Relaxed point defects in NiPdTi6 (Pm-3)

Each is one defect in a periodic cell, named by the atoms that it adds and removes. Nearby atoms may have rearranged, and its site needn't be the most stable one. Unless it was free, the lattice is the bulk crystal's, which may come from another functional.

One Ni vacancy (Ni7Pd8Ti48), relaxed in PBEsol:
63
Lattice="9.8716 0 0 0 9.8716 0 0 0 9.8716" pbc="T T T"
Ni 4.936 0 0
Ti 2.536 1.215 0
Ti 7.335 1.215 0
Ti 2.478 3.717 0
Ti 7.394 3.717 0
Ni 0 4.936 0
Ni 4.936 4.936 0
Ti 2.478 6.154 0
Ti 7.394 6.154 0
Ti 2.536 8.657 0
Ti 7.335 8.657 0
Ti 0 2.536 1.215
Ti 4.936 2.465 1.21
Ti 0 7.335 1.215
Ti 4.936 7.407 1.21
Ti 1.215 0 2.536
Ti 3.717 0 2.478
Ti 6.154 0 2.478
Ti 8.657 0 2.536
Pd 2.464 2.464 2.464
Pd 7.408 2.464 2.464
Ti 1.21 4.936 2.465
Ti 3.732 4.936 2.47
Ti 6.14 4.936 2.47
Ti 8.662 4.936 2.465
Pd 2.464 7.408 2.464
Pd 7.408 7.408 2.464
Ti 0 2.478 3.717
Ti 4.936 2.47 3.732
Ti 0 7.394 3.717
Ti 4.936 7.401 3.732
Ni 0 0 4.936
Ni 4.936 0 4.936
Ti 2.465 1.21 4.936
Ti 7.407 1.21 4.936
Ti 2.47 3.732 4.936
Ti 7.401 3.732 4.936
Ni 0 4.936 4.936
Ni 4.936 4.936 4.936
Ti 2.47 6.14 4.936
Ti 7.401 6.14 4.936
Ti 2.465 8.662 4.936
Ti 7.407 8.662 4.936
Ti 4.936 2.47 6.14
Ti 4.936 7.401 6.14
Ti 0 2.478 6.154
Ti 0 7.394 6.154
Ti 1.215 0 7.335
Ti 8.657 0 7.335
Ti 3.717 0 7.394
Ti 6.154 0 7.394
Pd 2.464 2.464 7.408
Pd 7.408 2.464 7.408
Ti 1.21 4.936 7.407
Ti 3.732 4.936 7.401
Ti 6.14 4.936 7.401
Ti 8.662 4.936 7.407
Pd 2.464 7.408 7.408
Pd 7.408 7.408 7.408
Ti 0 2.536 8.657
Ti 4.936 2.465 8.662
Ti 0 7.335 8.657
Ti 4.936 7.407 8.662
